Relaxed point defects in NaSiSe2 (P-1)

Each is one defect in a periodic cell, named by the atoms that it adds and removes. Nearby atoms may have rearranged, and its site needn't be the most stable one. Unless it was free, the lattice is the bulk crystal's, which may come from another functional.

Na in place of one Se atom (Na13Se23Si12, charge -2, atomic moments summing to 0.4 μB), loosely relaxed in r2SCAN+rVV10:
48
Lattice="-4.0706 8.5415 -0.0037 -2.2789 -2.7297 -10.2696 -10.0712 -8.5343 0.0034" pbc="T T T"
Na -9.397 -2.744 -10.224
Si -8.411 0.727 -9.812
Si -11.399 -7.789 -9.71
Se -5.46 3.098 -9.676
Se -8.441 -5.663 -9.563
Se -14.166 -1.163 -9.166
Se -7.078 -1.146 -9.198
Na -11.678 0.406 -8.433
Na -4.6 0.516 -8.423
Se -9.115 1.871 -7.871
Se -12.011 -6.818 -7.695
Se -10.424 -2.149 -7.707
Se -3.352 -2.084 -7.614
Si -15.352 -1.656 -7.193
Si -8.335 -1.538 -7.229
Na -9.789 -4.922 -7.052
Na -6.752 3.66 -7.064
Se -14.225 -3.426 -6.184
Si -8.104 0.52 -6.242
Se -5.956 1.096 -5.954
Si -10.958 -8.298 -5.896
Se -7.218 -3.157 -5.938
Se -8.901 -7.346 -5.667
Na -11.782 -1.423 -5.324
Na -4.797 -1.443 -5.036
Se -9.332 0.434 -4.404
Se -10.638 -3.815 -4.332
Se -2.501 0.519 -4.25
Se -7.454 4.612 -4.333
Si -5.38 5.428 -4.129
Si -8.507 -3.267 -3.944
Si -4.822 7.598 -3.418
Na -10.434 -6.334 -3.308
Na -6.895 1.902 -3.315
Na -11.614 0.84 -2.847
Se -7.219 -4.863 -2.705
Se -4.109 4.097 -2.657
Se -6.214 -0.83 -2.462
Si -8.271 -1.743 -2.203
Na -4.626 -3.209 -1.776
Na -11.52 -3.127 -1.618
Se -2.226 -1.73 -1.159
Se -9.953 -0.719 -1.125
Si -7.769 -3.573 -0.722
Se -7.878 2.748 -0.705
Si -4.887 5.11 -0.668
Se -10.9 -5.793 -0.607
Na -0.213 -0.054 0

Si in place of one Na atom (Na11Se24Si13, charge +1), relaxed in r2SCAN+rVV10:
48
Lattice="-4.0706 8.5415 -0.0037 -2.2789 -2.7297 -10.2696 -10.0712 -8.5343 0.0034" pbc="T T T"
Na -9.373 -2.693 -10.265
Si -11.505 -7.82 -9.693
Si -8.571 0.76 -9.684
Se -5.523 2.993 -9.589
Se -8.47 -5.658 -9.533
Se -7.172 -1.056 -9.14
Se -14.072 -1.025 -9.131
Na -4.683 0.445 -8.441
Si -11.794 0.532 -8.424
Se -12.151 -6.71 -7.693
Se -3.279 -2.063 -7.675
Se -10.497 -2.027 -7.675
Se -9.317 1.81 -7.664
Si -15.327 -1.579 -7.17
Si -8.375 -1.554 -7.185
Na -6.814 3.705 -7.059
Na -9.828 -4.816 -7.039
Si -10.981 -8.047 -6.177
Se -14.16 -3.273 -6.068
Se -7.155 -3.247 -6.112
Si -8.099 0.481 -6.113
Se -8.833 -7.396 -6.009
Se -6.012 1.176 -5.918
Na -11.742 -1.416 -5.1
Na -4.677 -1.334 -5.133
Se -7.51 4.675 -4.358
Se -10.485 -3.922 -4.337
Se -2.142 0.59 -4.178
Si -8.398 -3.216 -4.108
Se -9.339 0.51 -4.115
Si -5.408 5.331 -4.108
Na -9.589 -6.406 -3.154
Na -6.678 2.141 -3.199
Si -5.076 7.395 -3.088
Si -8.093 -1.169 -3.05
Se -7.203 -4.561 -2.592
Se -13.036 -0.644 -2.629
Se -5.997 -0.637 -2.566
Se -4.287 3.98 -2.549
Na -11.762 -3.212 -1.781
Na -4.657 -3.148 -1.821
Se -9.265 -1.68 -1.065
Se -2.235 -1.594 -1.123
Se -10.925 -5.806 -0.631
Si -7.914 -3.532 -0.587
Se -8.059 2.809 -0.59
Si -4.963 5.093 -0.562
Na -14.089 -0.035 -0.005

Si in place of one Na atom (Na11Se24Si13, charge +3), relaxed in r2SCAN+rVV10:
48
Lattice="-4.0706 8.5415 -0.0037 -2.2789 -2.7297 -10.2696 -10.0712 -8.5343 0.0034" pbc="T T T"
Na -9.439 -2.674 -10.265
Si -11.409 -7.865 -9.715
Si -8.666 0.863 -9.652
Se -5.605 2.921 -9.578
Se -8.418 -5.84 -9.445
Se -13.839 -1.007 -9.147
Se -7.326 -0.987 -9.145
Na -4.676 0.408 -8.462
Si -11.784 0.456 -8.428
Se -12.037 -6.752 -7.725
Se -3.108 -2.033 -7.685
Se -10.75 -1.78 -7.658
Se -9.578 1.801 -7.66
Si -15.157 -1.64 -7.156
Si -8.512 -1.438 -7.189
Na -9.861 -4.828 -7.031
Na -6.8 3.759 -7.044
Si -10.853 -8.082 -6.24
Se -8.607 -7.499 -6.187
Se -7.343 -3.202 -6.242
Se -14.089 -3.353 -6.029
Si -8.244 0.533 -6.041
Se -6.153 1.198 -5.977
Na -4.644 -1.259 -5.137
Na -11.746 -1.504 -4.975
Se -7.527 4.724 -4.361
Se -10.479 -3.996 -4.337
Se -1.952 0.66 -4.253
Si -8.422 -3.204 -4.13
Si -5.407 5.337 -4.109
Se -9.411 0.523 -4.022
Na -6.726 2.158 -3.276
Na -9.487 -6.418 -3.092
Si -5.01 7.406 -3.11
Si -8.092 -1.169 -3.036
Se -7.118 -4.549 -2.68
Se -12.972 -0.661 -2.606
Se -6.012 -0.576 -2.552
Se -4.352 3.959 -2.525
Na -4.648 -3.062 -1.849
Na -11.761 -3.287 -1.737
Se -2.237 -1.508 -1.165
Se -9.197 -1.76 -1.019
Se -10.83 -5.884 -0.604
Si -7.839 -3.615 -0.649
Si -5.04 5.14 -0.601
Se -8.317 2.838 -0.355
Na -14.044 -0.109 -0.007

Si in place of one Na atom (Na11Se24Si13, charge -1), loosely relaxed in r2SCAN+rVV10:
48
Lattice="-4.0706 8.5415 -0.0037 -2.2789 -2.7297 -10.2696 -10.0712 -8.5343 0.0034" pbc="T T T"
Se -8.45 -5.129 -9.59
Si -8.552 0.805 -9.649
Se -5.409 3.006 -9.583
Si -11.293 -7.5 -9.508
Se -7.117 -1.021 -9.15
Si -9.099 -8.4 -8.997
Se -13.817 -2.184 -8.886
Na -4.585 0.393 -8.511
Se -3.389 -2.234 -7.732
Se -10.38 -2.047 -7.68
Se -9.255 1.848 -7.656
Se -12.282 -6.611 -7.526
Si -15.387 -1.871 -7.267
Si -8.303 -1.543 -7.183
Na -9.773 -4.823 -7.06
Na -6.844 3.63 -7.032
Se -8.898 -7.744 -6.638
Si -11.098 -8.243 -6.391
Si -8.017 0.537 -6.19
Se -7.072 -3.207 -6.04
Se -5.903 1.179 -5.958
Se -14.283 -3.437 -5.884
Na -11.814 -1.568 -5.285
Na -4.644 -1.34 -5.179
Se -10.406 -3.977 -4.346
Se -2.102 0.469 -4.255
Se -9.302 0.649 -4.227
Se -7.573 4.691 -4.25
Si -8.358 -3.134 -4.071
Si -5.453 5.255 -3.974
Na -6.669 2.175 -3.213
Na -9.455 -6.378 -3.081
Si -8.128 -1.022 -3.119
Si -5.053 7.349 -3.087
Se -12.982 -0.662 -2.775
Se -6.011 -0.556 -2.664
Se -7.233 -4.339 -2.423
Se -4.253 3.961 -2.444
Na -11.651 -3.246 -1.763
Na -4.659 -3.024 -1.706
Se -9.366 -1.364 -1.181
Se -2.134 -1.543 -1.06
Se -7.924 2.924 -0.681
Se -10.59 -5.736 -0.533
Si -7.938 -3.099 -0.464
Si -4.899 5.102 -0.477
Na -13.961 0.009 -0.059
Na -7.111 0.223 -0.055

Si in place of one Na atom (Na11Se24Si13, charge -3), loosely relaxed in r2SCAN+rVV10:
48
Lattice="-4.0706 8.5415 -0.0037 -2.2789 -2.7297 -10.2696 -10.0712 -8.5343 0.0034" pbc="T T T"
Na -9.454 -2.847 -10.213
Na -2.571 -2.833 -10.211
Si -11.353 -7.997 -9.827
Si -8.386 0.696 -9.776
Se -8.597 -5.619 -9.556
Se -5.44 3.029 -9.617
Se -14.181 -1.434 -9.165
Se -7.065 -1.174 -9.178
Na -11.754 0.345 -8.614
Na -4.595 0.454 -8.504
Se -12.02 -6.904 -7.807
Se -9.115 1.807 -7.803
Se -10.414 -2.056 -7.604
Se -3.396 -2.089 -7.56
Si -15.353 -1.788 -7.212
Si -8.306 -1.567 -7.2
Na -6.878 3.646 -7.066
Na -9.892 -4.786 -7.025
Si -10.92 -8.248 -6.179
Se -14.381 -3.654 -6.212
Si -7.977 0.499 -6.237
Se -8.831 -7.353 -5.971
Se -5.852 1.138 -5.973
Se -7.173 -3.162 -5.95
Na -4.742 -1.394 -5.025
Si -12.477 -0.971 -4.842
Se -2.109 0.562 -4.263
Se -9.239 0.656 -4.346
Se -10.529 -3.847 -4.237
Se -7.498 4.658 -4.244
Si -5.367 5.269 -4.105
Si -8.453 -3.136 -3.892
Si -14.677 -1.081 -3.827
Na -6.607 2.079 -3.253
Na -9.599 -6.319 -3.198
Si -8.338 -1.001 -2.865
Se -7.147 -4.66 -2.699
Se -4.11 4.024 -2.61
Se -6.12 -0.67 -2.548
Se -12.957 -0.514 -2.456
Na -4.71 -3.18 -1.659
Na -11.221 -2.966 -1.504
Se -9.747 -0.433 -1.233
Se -2.269 -1.819 -1.044
Se -10.927 -5.886 -0.68
Si -8.021 -3.533 -0.709
Se -7.836 2.74 -0.695
Si -4.887 5.091 -0.606

Si in place of one Na atom (Na11Se24Si13, charge +2, atomic moments summing to 0.6 μB), relaxed in r2SCAN+rVV10:
48
Lattice="-4.0706 8.5415 -0.0037 -2.2789 -2.7297 -10.2696 -10.0712 -8.5343 0.0034" pbc="T T T"
Na -16.315 -2.815 -10.265
Na -9.444 -2.678 -10.267
Si -11.443 -7.85 -9.707
Si -8.631 0.817 -9.67
Se -5.562 2.941 -9.577
Se -8.437 -5.732 -9.498
Se -7.269 -1.021 -9.15
Se -13.945 -1.024 -9.133
Na -4.679 0.41 -8.461
Si -11.773 0.486 -8.428
Se -12.08 -6.738 -7.711
Se -3.182 -2.045 -7.676
Se -10.643 -1.889 -7.668
Se -9.456 1.811 -7.659
Si -15.228 -1.611 -7.158
Si -8.459 -1.49 -7.193
Na -9.834 -4.817 -7.048
Na -6.805 3.74 -7.035
Si -10.899 -8.064 -6.207
Se -7.258 -3.217 -6.191
Se -8.703 -7.454 -6.1
Si -8.184 0.512 -6.081
Se -14.123 -3.321 -6.037
Se -6.095 1.191 -5.948
Na -4.641 -1.261 -5.13
Na -11.747 -1.479 -5.026
Se -7.53 4.718 -4.35
Se -10.477 -3.977 -4.346
Se -2.029 0.628 -4.213
Si -8.41 -3.21 -4.128
Se -9.393 0.514 -4.075
Si -5.413 5.336 -4.1
Na -6.749 2.155 -3.235
Na -9.497 -6.427 -3.142
Si -5.031 7.401 -3.092
Si -8.107 -1.168 -3.048
Se -7.149 -4.541 -2.642
Se -12.988 -0.669 -2.609
Se -6.023 -0.593 -2.557
Se -4.339 3.959 -2.53
Na -11.767 -3.285 -1.762
Na -4.65 -3.076 -1.826
Se -9.246 -1.735 -1.051
Se -2.227 -1.538 -1.136
Se -10.856 -5.866 -0.626
Si -7.867 -3.572 -0.618
Si -5.007 5.119 -0.575
Se -8.208 2.844 -0.475

Si in place of one Se atom (Na12Se23Si13, charge +2), loosely relaxed in r2SCAN+rVV10:
48
Lattice="-4.0706 8.5415 -0.0037 -2.2789 -2.7297 -10.2696 -10.0712 -8.5343 0.0034" pbc="T T T"
Na -12.376 -11.153 -10.197
Se -5.389 3.23 -9.787
Si -8.442 0.785 -9.691
Si -11.459 -7.716 -9.617
Se -8.384 -5.579 -9.549
Se -6.982 -1 -9.161
Se -14.193 -1.003 -8.965
Na -11.62 0.361 -8.562
Na -4.641 0.612 -8.432
Se -10.289 -2.114 -7.791
Se -9.177 1.806 -7.667
Se -12.083 -6.503 -7.63
Se -3.409 -2.122 -7.62
Si -8.208 -1.559 -7.234
Na -6.86 3.606 -7.21
Si -11.459 -9.99 -7.103
Na -9.63 -4.82 -7.084
Si -7.942 0.498 -6.154
Se -7.047 -3.287 -6.129
Si -11.365 -7.97 -5.998
Se -5.853 1.195 -5.936
Se -14.272 -2.921 -5.727
Se -9.181 -7.846 -5.274
Na -10.948 -1.313 -5.252
Na -4.816 -1.477 -5.188
Se -7.836 4.277 -4.471
Se -10.383 -3.96 -4.425
Si -8.292 -3.246 -4.121
Se -9.141 0.579 -4.113
Se -2.67 0.648 -4.136
Si -5.95 5.255 -4.062
Si -13.454 -1.3 -3.909
Si -1.603 -1.175 -3.197
Na -6.466 2.026 -3.196
Si -8.001 -1.187 -3.065
Na -9.608 -6.194 -2.96
Se -5.881 -0.734 -2.626
Se -4.4 4.237 -2.617
Se -7.187 -4.576 -2.525
Na -11.637 -3.148 -1.927
Na -4.633 -3.236 -1.774
Se -9.207 -1.622 -1.099
Se -2.285 -1.469 -0.993
Se -7.797 2.78 -0.713
Se -10.92 -5.691 -0.543
Si -7.834 -3.445 -0.529
Si -4.936 5.22 -0.541
Na -6.847 -0.016 -0.046

Si in place of one Se atom (Na12Se23Si13, charge -2), relaxed in r2SCAN+rVV10:
48
Lattice="-4.0706 8.5415 -0.0037 -2.2789 -2.7297 -10.2696 -10.0712 -8.5343 0.0034" pbc="T T T"
Na -2.275 -2.723 -10.252
Na -9.353 -2.717 -10.222
Si -11.514 -7.786 -9.684
Si -8.499 0.712 -9.688
Se -8.522 -5.529 -9.555
Se -5.483 3.044 -9.593
Se -7.095 -1.06 -9.164
Se -14.176 -1.069 -9.141
Na -4.691 0.447 -8.415
Na -11.708 0.471 -8.447
Se -12.182 -6.71 -7.665
Se -10.419 -2.008 -7.661
Se -9.169 1.811 -7.719
Se -3.343 -2.089 -7.638
Si -11.315 -10.108 -7.179
Si -8.205 -1.78 -7.097
Na -6.905 3.663 -7.051
Na -9.691 -4.745 -6.959
Si -6.933 -3.462 -6.184
Si -7.998 0.372 -6.217
Si -11.025 -8.055 -6.138
Se -14.176 -3.244 -6.076
Se -8.94 -7.384 -5.891
Se -5.93 1.194 -5.916
Na -4.882 -1.441 -5.164
Na -11.65 -1.355 -5.138
Se -10.499 -3.848 -4.285
Si -8.28 -3.251 -4.32
Se -7.482 4.68 -4.345
Se -9.259 0.476 -4.198
Se -2.251 0.506 -4.17
Si -5.386 5.324 -4.096
Na -9.614 -6.333 -3.205
Na -6.694 2.094 -3.236
Si -8.081 -1.266 -3.116
Si -5.1 7.385 -3.067
Se -13.076 -0.611 -2.599
Se -6.003 -0.636 -2.564
Se -4.227 3.99 -2.556
Se -7.25 -4.547 -2.533
Na -11.723 -3.158 -1.803
Na -4.731 -3.165 -1.803
Se -9.3 -1.643 -1.088
Se -2.234 -1.642 -1.104
Se -7.929 2.819 -0.693
Se -10.957 -5.761 -0.625
Si -7.925 -3.471 -0.569
Si -4.92 5.062 -0.541

Si in place of one Se atom (Na12Se23Si13, charge -4), loosely relaxed in r2SCAN+rVV10:
48
Lattice="-4.0706 8.5415 -0.0037 -2.2789 -2.7297 -10.2696 -10.0712 -8.5343 0.0034" pbc="T T T"
Si -8.532 0.856 -9.8
Se -5.572 3.107 -9.558
Si -11.556 -7.693 -9.539
Se -8.473 -5.319 -9.434
Se -7.134 -0.957 -9.43
Se -14.275 -1.048 -9.075
Na -11.81 0.527 -8.538
Na -4.749 0.507 -8.462
Se -10.448 -2.006 -7.787
Se -9.205 1.846 -7.717
Se -3.389 -2.026 -7.636
Se -12.297 -6.71 -7.517
Si -8.273 -1.576 -7.459
Si -11.35 -10.076 -7.107
Na -9.825 -4.756 -6.986
Na -6.867 3.742 -7.012
Se -7.052 -3.204 -6.586
Si -8.041 0.397 -6.283
Se -14.275 -3.288 -6.091
Si -11.055 -8.033 -6.022
Se -8.942 -7.345 -5.993
Se -5.969 1.161 -5.953
Na -11.792 -1.436 -5.15
Na -4.646 -1.337 -5.139
Se -10.391 -3.887 -4.359
Si -8.042 -3.806 -4.289
Se -9.25 0.19 -4.309
Se -7.489 4.717 -4.298
Se -2.223 0.57 -4.109
Si -5.39 5.506 -3.986
Si -7.987 -1.616 -3.262
Na -6.73 2.091 -3.258
Na -9.606 -6.35 -3.146
Si -14.687 -0.983 -3.102
Se -5.989 -0.732 -2.678
Si -12.696 -0.461 -2.513
Se -4.325 4.02 -2.511
Se -7.166 -4.918 -1.923
Na -11.781 -3.149 -1.879
Na -4.756 -3.17 -1.741
Se -9.22 -1.79 -1.23
Se -2.395 -1.623 -1.006
Se -7.987 2.843 -0.697
Se -10.971 -5.61 -0.557
Si -5.022 5.252 -0.568
Si -7.844 -3.498 -0.355
Na -7.178 0.021 -0.144
Na -0.134 0.064 -0.087

Si in place of one Se atom (Na12Se23Si13, charge -1, atomic moments summing to 0.3 μB), relaxed in r2SCAN+rVV10:
48
Lattice="-4.0706 8.5415 -0.0037 -2.2789 -2.7297 -10.2696 -10.0712 -8.5343 0.0034" pbc="T T T"
Na -16.411 -2.715 -10.254
Na -9.358 -2.717 -10.268
Si -11.515 -7.785 -9.671
Si -8.514 0.723 -9.708
Se -8.513 -5.509 -9.556
Se -5.485 3.042 -9.592
Se -7.117 -1.067 -9.191
Se -14.177 -1.068 -9.133
Na -11.722 0.466 -8.454
Na -4.699 0.444 -8.45
Se -12.203 -6.716 -7.655
Se -10.419 -2.044 -7.676
Se -9.167 1.788 -7.7
Se -3.336 -2.077 -7.639
Si -11.308 -10.1 -7.169
Si -8.242 -1.724 -7.161
Na -6.876 3.668 -7.055
Na -9.865 -4.8 -7.011
Si -7.998 0.392 -6.198
Si -11.013 -8.042 -6.132
Si -6.93 -3.397 -6.14
Se -14.178 -3.245 -6.073
Se -8.924 -7.36 -5.899
Se -5.923 1.167 -5.923
Na -11.676 -1.363 -5.134
Na -4.655 -1.34 -5.118
Se -10.502 -3.89 -4.305
Se -7.486 4.662 -4.344
Si -8.325 -3.287 -4.235
Se -9.266 0.474 -4.198
Se -2.227 0.533 -4.156
Si -5.393 5.329 -4.098
Na -9.608 -6.378 -3.185
Na -6.666 2.096 -3.22
Si -8.085 -1.251 -3.115
Si -5.096 7.387 -3.062
Se -5.995 -0.668 -2.6
Se -13.066 -0.631 -2.602
Se -4.238 3.997 -2.557
Se -7.249 -4.569 -2.512
Na -11.732 -3.166 -1.8
Na -4.708 -3.184 -1.794
Se -9.299 -1.643 -1.117
Se -2.237 -1.633 -1.102
Se -7.951 2.803 -0.686
Se -10.944 -5.752 -0.63
Si -7.925 -3.464 -0.551
Si -4.922 5.075 -0.544

Se in place of one Na atom (Na11Se25Si12, charge +1), loosely relaxed in r2SCAN+rVV10:
48
Lattice="-4.0706 8.5415 -0.0037 -2.2789 -2.7297 -10.2696 -10.0712 -8.5343 0.0034" pbc="T T T"
Se -5.634 3.29 -9.773
Si -8.512 0.703 -9.705
Si -11.354 -7.792 -9.599
Se -8.467 -5.473 -9.636
Se -7.086 -1.096 -9.167
Se -13.89 -0.889 -9.021
Na -4.639 0.399 -8.411
Na -11.619 0.647 -8.299
Se -3.092 -2.223 -7.821
Se -12.168 -6.713 -7.663
Se -10.415 -2.026 -7.657
Se -9.07 1.867 -7.7
Si -8.306 -1.57 -7.195
Si -15.167 -1.549 -7.194
Na -9.788 -4.83 -7.063
Na -6.647 3.581 -7.074
Si -7.974 0.481 -6.159
Si -11.039 -8.044 -6.094
Se -7.151 -3.29 -6.089
Se -14.02 -3.217 -6.049
Se -5.855 1.106 -5.914
Se -8.967 -7.331 -5.743
Na -4.757 -1.451 -5.145
Na -11.664 -1.27 -5.125
Se -7.453 4.611 -4.529
Se -10.564 -3.824 -4.359
Se -2.398 0.501 -4.228
Se -9.267 0.571 -4.183
Si -5.381 5.327 -4.184
Si -8.444 -3.202 -4.113
Na -9.775 -6.296 -3.195
Na -6.625 2.113 -3.21
Si -8.113 -1.15 -3.079
Si -1.254 -1.169 -3.083
Se -7.348 -4.588 -2.572
Se -6.004 -0.693 -2.616
Se -4.249 4 -2.614
Se -13.332 -0.494 -2.452
Na -4.801 -3.368 -1.974
Na -11.773 -3.125 -1.85
Se -2.524 -1.831 -1.251
Se -9.33 -1.62 -1.106
Si -5.071 5.066 -0.677
Si -7.912 -3.425 -0.568
Se -7.955 2.751 -0.641
Se -10.802 -5.983 -0.503
Se -14.125 0.012 0
Na -7.07 0.004 -0.001

Se in place of one Na atom (Na11Se25Si12, charge +3), relaxed in r2SCAN+rVV10:
48
Lattice="-4.0706 8.5415 -0.0037 -2.2789 -2.7297 -10.2696 -10.0712 -8.5343 0.0034" pbc="T T T"
Si -11.472 -7.824 -9.711
Si -8.563 0.809 -9.706
Se -5.507 2.966 -9.625
Se -8.44 -5.706 -9.549
Se -13.963 -1.01 -9.154
Se -7.237 -1.047 -9.177
Na -4.689 0.424 -8.469
Se -11.796 0.53 -8.443
Se -12.089 -6.72 -7.716
Se -3.154 -2.061 -7.721
Se -10.609 -1.952 -7.68
Se -9.393 1.809 -7.687
Si -8.424 -1.516 -7.22
Na -9.843 -4.827 -7.053
Si -15.223 -1.618 -7.149
Na -6.676 3.742 -7.068
Si -10.941 -8.062 -6.208
Se -7.238 -3.249 -6.218
Se -14.082 -3.308 -6.065
Si -8.161 0.475 -6.084
Se -8.729 -7.438 -6.048
Se -6.08 1.168 -5.971
Na -4.63 -1.308 -5.158
Na -11.723 -1.472 -5.036
Se -10.469 -3.968 -4.372
Se -7.489 4.684 -4.41
Si -8.397 -3.222 -4.158
Se -2.059 0.626 -4.225
Se -9.367 0.508 -4.088
Si -5.383 5.329 -4.128
Na -6.665 2.15 -3.278
Na -9.55 -6.391 -3.107
Si -8.077 -1.18 -3.079
Si -5.033 7.4 -3.12
Se -7.146 -4.567 -2.667
Se -12.996 -0.623 -2.652
Se -5.995 -0.604 -2.574
Se -4.294 3.963 -2.562
Na -4.623 -3.092 -1.919
Na -11.752 -3.244 -1.81
Se -2.22 -1.57 -1.166
Se -9.22 -1.735 -1.077
Si -7.888 -3.592 -0.676
Se -10.876 -5.853 -0.617
Si -4.954 5.12 -0.608
Se -8.152 2.877 -0.536
Na -14.086 -0.098 -0.051
Na -7.182 0.114 -0.049

Se in place of one Na atom (Na11Se25Si12, charge -1), relaxed in r2SCAN+rVV10:
48
Lattice="-4.0706 8.5415 -0.0037 -2.2789 -2.7297 -10.2696 -10.0712 -8.5343 0.0034" pbc="T T T"
Na -2.469 -2.69 -10.268
Se -12.062 -0.339 -10.035
Si -11.341 -7.948 -9.621
Se -8.337 -5.299 -9.614
Si -8.478 0.839 -9.58
Se -5.479 3.11 -9.561
Se -7.16 -1.053 -9.171
Se -14.395 -1.471 -9.03
Na -4.639 0.482 -8.551
Se -12.117 -6.793 -7.706
Se -9.353 1.773 -7.674
Se -10.352 -2.168 -7.618
Se -3.515 -2.068 -7.581
Si -8.295 -1.586 -7.141
Na -6.994 3.705 -7.067
Si -11.462 -10.209 -7.033
Na -9.63 -4.915 -7.011
Si -8.062 0.508 -6.178
Si -11.017 -8.114 -6.114
Se -8.913 -7.524 -6.008
Se -14.299 -3.361 -6
Se -5.96 1.238 -6.049
Se -7.039 -3.148 -5.947
Na -11.673 -1.385 -5.135
Na -4.755 -1.229 -5.078
Se -10.428 -3.921 -4.274
Se -7.548 4.725 -4.299
Se -9.328 0.607 -4.241
Se -2.237 0.558 -4.132
Si -5.438 5.326 -4.026
Si -8.378 -3.113 -3.938
Na -6.694 2.128 -3.425
Na -9.408 -6.424 -3.262
Si -5.115 7.408 -3.047
Si -8.256 -1.037 -2.898
Se -7.072 -4.591 -2.636
Se -13.087 -0.654 -2.575
Se -6.094 -0.471 -2.61
Se -4.276 4.003 -2.479
Na -4.757 -2.845 -1.903
Na -11.587 -3.054 -1.722
Se -2.261 -1.614 -1.075
Se -9.523 -1.203 -1.101
Se -7.787 3.119 -0.887
Se -10.763 -5.651 -0.696
Si -4.902 5.136 -0.499
Si -7.07 -4.292 -0.243
Na -7.206 -0.008 -0.011

Se in place of one Na atom (Na11Se25Si12, charge -3), loosely relaxed in r2SCAN+rVV10:
48
Lattice="-4.0706 8.5415 -0.0037 -2.2789 -2.7297 -10.2696 -10.0712 -8.5343 0.0034" pbc="T T T"
Na -9.383 -2.739 -10.202
Si -11.501 -7.772 -9.689
Si -7.982 0.592 -9.59
Se -8.41 -5.454 -9.533
Se -5.512 3.348 -9.528
Se -14.327 -1.112 -9.086
Se -6.944 -1.686 -8.937
Na -4.864 0.529 -8.667
Se -12.264 -6.648 -7.758
Se -9.131 1.496 -7.707
Se -10.331 -2.16 -7.551
Se -3.486 -2.019 -7.627
Si -11.455 -10.053 -7.138
Si -8.202 -1.862 -7.065
Na -9.798 -4.87 -7.023
Na -6.966 3.668 -7.032
Si -11.069 -7.949 -6.216
Se -8.953 -7.372 -6.063
Si -7.951 0.271 -6.149
Se -14.294 -3.145 -5.995
Se -5.87 1.095 -6.014
Se -7.078 -3.534 -5.878
Na -11.744 -1.282 -5.199
Na -4.722 -1.399 -5.115
Se -2.261 0.795 -4.28
Se -7.529 4.684 -4.282
Se -10.544 -3.838 -4.234
Se -9.2 0.509 -4.149
Si -8.399 -3.28 -3.985
Si -5.478 5.519 -4.001
Na -6.355 2.073 -3.422
Na -9.617 -6.352 -3.301
Si -1.167 -0.894 -3.076
Si -8.077 -1.2 -3.015
Se -13.136 -0.509 -2.684
Se -5.957 -0.722 -2.591
Se -7.192 -4.605 -2.481
Se -4.35 4.276 -2.42
Na -11.849 -2.997 -1.715
Na -4.495 -3.193 -1.589
Se -2.414 -1.003 -1.217
Se -9.238 -1.698 -1.042
Se -7.334 2.748 -0.905
Se -10.935 -5.612 -0.715
Si -7.784 -3.516 -0.473
Si -5.15 5.376 -0.299
Se -9.472 2.087 -0.166
Na -0.085 0.156 -0.033

Se in place of one Na atom (Na11Se25Si12, charge +2, atomic moments summing to 0.7 μB), loosely relaxed in r2SCAN+rVV10:
48
Lattice="-4.0706 8.5415 -0.0037 -2.2789 -2.7297 -10.2696 -10.0712 -8.5343 0.0034" pbc="T T T"
Si -11.545 -7.955 -9.763
Se -8.511 -5.701 -9.566
Si -8.452 0.893 -9.591
Se -5.432 3.039 -9.639
Se -14.208 -1.231 -9.219
Se -7.17 -1.019 -9.163
Se -11.817 0.687 -8.551
Na -4.679 0.435 -8.454
Se -12.14 -6.777 -7.794
Se -3.351 -2.137 -7.674
Se -10.515 -1.872 -7.669
Se -9.074 1.965 -7.579
Si -15.382 -1.681 -7.222
Si -8.351 -1.472 -7.19
Na -9.913 -4.782 -7.057
Na -6.633 3.676 -7.047
Si -11.006 -8.125 -6.28
Se -7.189 -3.244 -6.195
Se -8.83 -7.441 -6.131
Se -14.166 -3.321 -6.094
Si -7.978 0.522 -6.068
Se -5.868 1.131 -5.852
Na -11.744 -1.415 -5.116
Na -4.62 -1.375 -5.105
Se -10.466 -3.909 -4.371
Se -7.493 4.622 -4.363
Se -2.105 0.58 -4.266
Si -8.373 -3.219 -4.163
Se -9.265 0.517 -4.091
Si -5.394 5.302 -4.124
Na -9.614 -6.406 -3.197
Na -6.63 2.128 -3.208
Si -8.051 -1.195 -3.051
Si -5.051 7.387 -3.146
Se -7.16 -4.61 -2.679
Se -13.02 -0.617 -2.683
Se -4.265 3.97 -2.554
Se -5.979 -0.631 -2.482
Na -4.626 -3.097 -1.882
Na -11.749 -3.202 -1.834
Se -2.21 -1.589 -1.172
Se -9.224 -1.771 -1.067
Se -10.996 -5.837 -0.701
Si -7.947 -3.678 -0.684
Si -4.885 5.144 -0.591
Se -8.047 3.007 -0.457
Na -4.116 8.483 -0.053
Na -7.227 0.191 -0.01

Se in place of one Na atom (Na11Se25Si12, charge -2, atomic moments summing to 0.6 μB), relaxed in r2SCAN+rVV10:
48
Lattice="-4.0706 8.5415 -0.0037 -2.2789 -2.7297 -10.2696 -10.0712 -8.5343 0.0034" pbc="T T T"
Na -16.367 -2.704 -10.163
Si -11.316 -8.011 -9.574
Se -8.373 -5.549 -9.604
Si -8.402 0.827 -9.607
Se -5.351 3.101 -9.515
Se -7.099 -1.065 -9.135
Se -14.255 -1.362 -8.749
Na -4.623 0.425 -8.504
Se -12.168 -6.804 -7.689
Se -10.417 -2.003 -7.714
Se -9.239 1.841 -7.691
Se -3.557 -2.149 -7.556
Si -8.341 -1.522 -7.182
Na -9.797 -4.853 -7.09
Na -6.851 3.679 -7.007
Si -11.539 -10.195 -6.945
Si -8.033 0.548 -6.169
Si -11.113 -8.087 -6.026
Se -7.174 -3.151 -6.029
Se -5.897 1.184 -6.007
Se -9.029 -7.397 -5.897
Se -14.304 -3.308 -5.91
Na -11.713 -1.25 -5.184
Na -4.799 -1.347 -5.077
Se -10.586 -3.816 -4.351
Se -9.282 0.764 -4.238
Se -7.507 4.696 -4.242
Si -8.523 -3.011 -4.063
Se -2.305 0.577 -4.013
Si -5.42 5.365 -3.943
Na -6.476 2.124 -3.353
Na -9.504 -6.331 -3.213
Si -1.042 -1.09 -2.959
Si -8.295 -0.983 -2.959
Se -7.218 -4.456 -2.82
Se -13.071 -0.601 -2.556
Se -6.099 -0.574 -2.622
Se -4.172 4.072 -2.445
Na -4.697 -2.969 -1.815
Na -11.563 -3.092 -1.716
Se -9.497 -1.249 -1.124
Se -2.184 -1.59 -0.961
Se -7.601 3.01 -0.89
Se -10.137 2.113 -0.686
Se -10.769 -5.767 -0.621
Si -7.142 -4.432 -0.42
Si -4.807 5.15 -0.438
Na -7.155 -0.079 -0.007
